Relaxed surfaces of TiNb3C3 (Pm-3m)

Miller indices refer to the conventional cell with roughly a = 4.4 Å. A slab's termination, or an adsorbate's site, needn't be the most stable one. Unless it was free, the lattice is the bulk crystal's, which may come from another functional.

A (100) slab (6 C, 6 Nb and 2 Ti atoms), relaxed in r2SCAN with the first 7 atoms held:
14
Lattice="4.4104 0 0 0 4.4104 0 0 0 21.3956" pbc="T T F"
C 2.205 2.205 5.963
Nb 2.205 0 6.285
Nb 0 2.205 6.285
Nb 0 0 8.345
C 2.205 0 8.345
C 0 2.205 8.345
Ti 2.205 2.205 8.345
Nb 2.205 0 10.489
Nb 0 2.205 10.489
C 2.205 2.205 10.565
Nb 0 0 12.636
Ti 2.205 2.205 12.622
C 2.205 0 12.799
C 0 2.205 12.799

A (100) slab (6 C, 6 Nb and 2 Ti atoms), relaxed in r2SCAN with the first 7 atoms held:
14
Lattice="4.4104 0 0 0 4.4104 0 0 0 21.3956" pbc="T T F"
C 2.205 0 6.062
C 0 2.205 6.062
Nb 0 0 6.223
Ti 2.205 2.205 6.25
Nb 2.205 0 8.345
Nb 0 2.205 8.345
C 2.205 2.205 8.345
Nb 0 0 10.413
Ti 2.205 2.205 10.463
C 2.205 0 10.558
C 0 2.205 10.558
Nb 2.205 0 12.583
Nb 0 2.205 12.583
C 2.205 2.205 12.911

A (100) slab with H added as an adsorbate (12 C, 1 H, 12 Nb and 4 Ti atoms), relaxed in r2SCAN with the first 14 atoms held:
29
Lattice="4.4104 4.4104 0 -4.4104 4.4104 0 0 0 21.3956" pbc="T T F"
C 0 2.205 6.062
C -2.205 4.41 6.062
C 2.205 4.41 6.062
C 0 6.616 6.062
Nb 0 0 6.223
Nb 0 4.41 6.223
Ti -2.205 2.205 6.25
Ti 2.205 2.205 6.25
C -2.205 2.205 8.345
Nb 0 2.205 8.345
C 2.205 2.205 8.345
Nb -2.205 4.41 8.345
Nb 2.205 4.41 8.345
Nb 0 6.616 8.345
Nb -4.401 4.41 10.343
Nb 0 4.41 10.38
Ti -2.199 2.208 10.485
Ti -2.199 6.612 10.485
C 0.012 2.232 10.578
C -2.228 4.41 10.583
C 2.235 4.41 10.553
C 0.012 6.589 10.578
Nb 0.023 2.562 12.606
Nb -2.328 4.41 12.614
Nb 2.447 4.41 12.567
Nb 0.023 6.259 12.606
C 2.219 2.232 12.844
C 2.219 6.589 12.844
H -0.48 4.41 13.443

A (100) slab with H added as an adsorbate (12 C, 1 H, 12 Nb and 4 Ti atoms), relaxed in r2SCAN with the first 14 atoms held:
29
Lattice="4.4104 4.4104 0 -4.4104 4.4104 0 0 0 21.3956" pbc="T T F"
C 0 2.205 6.062
C -2.205 4.41 6.062
C 2.205 4.41 6.062
C 0 6.616 6.062
Nb 0 0 6.223
Nb 0 4.41 6.223
Ti -2.205 2.205 6.25
Ti 2.205 2.205 6.25
C -2.205 2.205 8.345
Nb 0 2.205 8.345
C 2.205 2.205 8.345
Nb -2.205 4.41 8.345
Nb 2.205 4.41 8.345
Nb 0 6.616 8.345
Nb 0 0 10.386
Nb -0.001 4.409 10.447
Ti 2.206 2.206 10.47
Ti 2.205 6.615 10.47
C 0.001 2.203 10.565
C -2.207 4.411 10.565
C 2.207 4.411 10.565
C 0 6.617 10.565
Nb 0 2.242 12.592
Nb -2.169 4.41 12.592
Nb 2.174 4.411 12.592
Nb 0 6.584 12.592
C 2.205 2.205 12.902
C 2.204 6.614 12.903
H -0.003 4.408 13.146

A (100) slab (12 C, 12 Nb and 4 Ti atoms), relaxed in r2SCAN with the first 14 atoms held:
28
Lattice="4.4104 4.4104 0 -4.4104 4.4104 0 0 0 21.3956" pbc="T T F"
C 0 2.205 6.062
C -2.205 4.41 6.062
C 2.205 4.41 6.062
C 0 6.616 6.062
Nb 0 0 6.223
Nb 0 4.41 6.223
Ti -2.205 2.205 6.25
Ti 2.205 2.205 6.25
C -2.205 2.205 8.345
Nb 0 2.205 8.345
C 2.205 2.205 8.345
Nb -2.205 4.41 8.345
Nb 2.205 4.41 8.345
Nb 0 6.616 8.345
Nb 0 0 10.413
Nb 0 4.41 10.407
Ti -2.205 2.205 10.473
Ti 2.205 2.205 10.473
C 0 2.223 10.561
C -2.223 4.41 10.561
C 2.222 4.41 10.561
C 0 6.597 10.561
Nb 0.001 2.428 12.585
Nb -2.428 4.41 12.585
Nb 2.43 4.41 12.584
Nb 0.001 6.393 12.585
C -2.204 2.205 12.866
C -2.204 6.615 12.866

A (100) slab (12 C, 12 Nb and 4 Ti atoms), relaxed in HSE06+D4 with the first 14 atoms held:
28
Lattice="4.4104 4.4104 0 -4.4104 4.4104 0 0 0 21.3956" pbc="T T F"
C 0 2.205 6.062
C -2.205 4.41 6.062
C 2.205 4.41 6.062
C 0 6.616 6.062
Nb 0 0 6.223
Nb 0 4.41 6.223
Ti -2.205 2.205 6.25
Ti 2.205 2.205 6.25
C -2.205 2.205 8.345
Nb 0 2.205 8.345
C 2.205 2.205 8.345
Nb -2.205 4.41 8.345
Nb 2.205 4.41 8.345
Nb 0 6.616 8.345
Nb 0 0 10.387
Ti -2.205 2.205 10.442
Ti 2.205 2.205 10.442
Nb 0 4.41 10.378
C 0 2.224 10.51
C -2.223 4.41 10.51
C 2.223 4.41 10.51
C 0 6.597 10.51
Nb 0.001 2.444 12.504
Nb -2.443 4.41 12.504
Nb 2.445 4.41 12.503
Nb 0.001 6.377 12.504
C -2.205 2.205 12.766
C 2.206 2.205 12.766

A (100) slab with H added as an adsorbate (12 C, 1 H, 12 Nb and 4 Ti atoms), relaxed in HSE06+D4 with the first 14 atoms held:
29
Lattice="4.4104 4.4104 0 -4.4104 4.4104 0 0 0 21.3956" pbc="T T F"
C 0 2.205 6.062
C -2.205 4.41 6.062
C 2.205 4.41 6.062
C 0 6.616 6.062
Nb 0 0 6.223
Nb 0 4.41 6.223
Ti -2.205 2.205 6.25
Ti 2.205 2.205 6.25
C -2.205 2.205 8.345
Nb 0 2.205 8.345
C 2.205 2.205 8.345
Nb -2.205 4.41 8.345
Nb 2.205 4.41 8.345
Nb 0 6.616 8.345
Nb -4.396 4.41 10.256
Nb -0.006 4.41 10.335
Ti -2.199 2.207 10.458
C 0.014 2.231 10.533
C -2.229 4.41 10.533
C 2.238 4.41 10.506
Ti -2.199 6.614 10.458
C 0.014 6.59 10.533
Nb 0.024 2.574 12.538
Nb -2.296 4.41 12.541
Nb 2.423 4.41 12.498
Nb 0.024 6.246 12.538
C 2.22 2.234 12.742
C 2.22 6.587 12.742
H -0.46 4.41 13.352
